Relaxed structures from a DFT study of a free-standing 0.42 nm diameter [111] nanowire of PtAl (P213); 8 atoms per repeat

They can include metastable forms, forms that only their symmetry keeps from distorting, and reference structures, such as a clean host or a free molecule. Many lattices were held, and may come from another functional.

A wire (4 Al and 4 Pt atoms), relaxed in PBEsol:
8
Lattice="8.4479 0 0 0 14.5 0 0 -7.25 12.5574" pbc="T F F"
Pt 5.122 3.93 4.11
Al 3.732 2.425 5.343
Al 3.731 5.036 5.711
Pt 1.766 3.663 6.004
Al 6.522 3.663 6.016
Pt 5.016 2.13 7.326
Pt 5.015 4.774 7.697
Al 2.976 3.379 8.023

A wire (4 Al and 4 Pt atoms), relaxed in PBEsol:
8
Lattice="8.4479 0 0 0 14.5 0 0 -7.25 12.5574" pbc="T F F"
Pt 5.003 3.919 4.182
Al 3.587 2.328 5.265
Al 3.587 5.151 5.662
Pt 1.832 3.625 6.279
Al 6.188 3.625 6.279
Pt 5.004 1.662 7.072
Pt 5.004 5.294 7.582
Al 3.587 3.396 7.908

A wire (4 Al and 4 Pt atoms), relaxed in r2SCAN:
8
Lattice="8.4479 0 0 0 14.5 0 0 -7.25 12.5574" pbc="T F F"
Pt 5.109 3.932 4.099
Al 3.74 2.425 5.348
Al 3.739 5.035 5.716
Pt 1.782 3.663 6.005
Al 6.489 3.663 6.014
Pt 5.015 2.11 7.325
Pt 5.015 4.793 7.703
Al 2.994 3.38 8.019
